Relaxed crystal structures

VSb2O5 (C2/c), relaxed in r2SCAN+U+rVV10:
{"group": "C2/c", "cell": {"a": 17.85, "b": 4.717, "c": 5.485, "beta": 94.82}, "sites": [["V", "4e", 0, 0.867, 0.25], ["O", "4e", 0, 0.5276, 0.25], ["O", "8f", 0.0719, -0.0055, 0.0197], ["O", "8f", 0.2072, 0.9091, 0.3522], ["Sb", "8f", 0.1614, 0.2283, 0.1529]]}

K2VO3 (Cmcm), relaxed in r2SCAN+U+rVV10:
{"group": "Cmcm", "cell": {"a": 9.821, "b": 6.901, "c": 5.362}, "sites": [["V", "4c", 0, 0.092, 0.25], ["O", "4c", 0, 0.3389, 0.25], ["O", "8e", 0.1253, 0, 0], ["K", "8g", 0.164, 0.6532, 0.25]]}

Cs2VO3 (Cmcm), relaxed in r2SCAN+U+rVV10:
{"group": "Cmcm", "cell": {"a": 10.896, "b": 7.596, "c": 5.488}, "sites": [["V", "4c", 0, 0.0822, 0.25], ["O", "4c", 0, 0.3076, 0.25], ["O", "8e", 0.1122, 0, 0], ["Cs", "8g", 0.1642, 0.6564, 0.25]]}

BaVO3 (Cmc21), relaxed in r2SCAN+U+rVV10:
{"group": "Cmc2_1", "cell": {"a": 5.561, "b": 12.122, "c": 5.105}, "sites": [["V", "4a", 0, 0.0492, 0.02], ["O", "4a", 0, 0.1774, 0.1549], ["O", "8b", 0.2205, 0.9669, 0.2335], ["Ba", "4a", 0, 0.3669, 0.894]]}

BaGeO3 (P63mc), no spin, relaxed in r2SCAN+U+rVV10:
{"group": "P6_3mc", "cell": {"a": 5.721, "c": 4.9}, "sites": [["Ba", "2b", "1/3", "2/3", 0], ["Ge", "2a", 0, 0, 0.2194], ["O", "6c", 0.1477, 0.8523, 0.4687]]}

K3VO3(OH) (P21/m), relaxed in r2SCAN+U+rVV10:
{"group": "P2_1/m", "cell": {"a": 6.844, "b": 5.424, "c": 7.3, "beta": 94.55}, "sites": [["V", "2e", -0.0126, 0.25, 0.0848], ["O", "2e", -0.0596, 0.25, 0.312], ["O", "4f", 0.1789, -0.0006, 0.0342], ["K", "2e", 0.1335, 0.25, 0.6851], ["K", "2e", 0.687, 0.25, 0.6202], ["K", "2e", 0.5171, 0.25, 0.1261], ["O", "2e", 0.369, 0.25, 0.4372], ["H", "2e", 0.2426, 0.25, 0.3679]]}

BaVHO2 (Cmcm), relaxed in r2SCAN+U+rVV10:
{"group": "Cmcm", "cell": {"a": 5.846, "b": 9.628, "c": 4.784}, "sites": [["V", "4a", 0, 0, 0], ["H", "4c", 0, 0.1462, 0.25], ["O", "8g", 0.2277, 0.9114, 0.25], ["Ba", "4c", 0, 0.6561, 0.25]]}

BaVHO2 (P4/mmm), relaxed in r2SCAN+U+rVV10:
{"group": "P4/mmm", "cell": {"a": 3.991, "c": 3.89}, "sites": [["V", "1a", 0, 0, 0], ["H", "1b", 0, 0, 0.5], ["O", "2f", 0, 0.5, 0], ["Ba", "1d", 0.5, 0.5, 0.5]]}

RaVHO2 (Cmcm), relaxed in r2SCAN+U+rVV10:
{"group": "Cmcm", "cell": {"a": 5.973, "b": 9.911, "c": 4.827}, "sites": [["V", "4a", 0, 0, 0], ["H", "4c", 0, 0.1426, 0.25], ["O", "8g", 0.2231, 0.9147, 0.25], ["Ra", "4c", 0, 0.6568, 0.25]]}

CsVO(OH)2 (Cmcm), relaxed in r2SCAN+U+rVV10:
{"group": "Cmcm", "cell": {"a": 6.481, "b": 10.159, "c": 5.283}, "sites": [["V", "4a", 0, 0, 0], ["O", "4c", 0, 0.1415, 0.25], ["O", "8g", 0.2171, 0.9222, 0.25], ["H", "8g", 0.2804, 0.8363, 0.25], ["Cs", "4c", 0, 0.6462, 0.25]]}

RaVHO2 (P4/mmm), relaxed in r2SCAN+U+rVV10:
{"group": "P4/mmm", "cell": {"a": 4.027, "c": 4.035}, "sites": [["V", "1a", 0, 0, 0], ["H", "1b", 0, 0, 0.5], ["O", "2f", 0, 0.5, 0], ["Ra", "1d", 0.5, 0.5, 0.5]]}

RaVHO2 (Cmcm), relaxed in r2SCAN+U+rVV10:
{"group": "Cmcm", "cell": {"a": 5.857, "b": 9.91, "c": 9.375}, "sites": [["Ra", "4a", 0, 0, 0], ["Ra", "4c", 0, 0.323, 0.25], ["V", "8f", 0, 0.336, 0.6142], ["H", "4b", 0, 0.5, 0], ["H", "4c", 0, 0.1965, 0.75], ["O", "8d", 0.25, 0.25, 0], ["O", "8g", 0.221, 0.4177, 0.75]]}

RaVHO2 (C2/m), relaxed in r2SCAN+U+rVV10:
{"group": "C2/m", "cell": {"a": 9.937, "b": 5.899, "c": 7.741, "beta": 114.71}, "sites": [["V", "2a", 0, 0, 0], ["V", "4i", 0.1164, 0, 0.3564], ["H", "4i", 0.1974, 0, 0.1758], ["H", "2c", 0, 0, 0.5], ["O", "8j", 0.9732, 0.2222, 0.1739], ["O", "4f", 0.25, 0.25, 0.5], ["Ra", "2d", 0.5, 0, 0.5], ["Ra", "4i", 0.7074, 0, 0.1493]]}
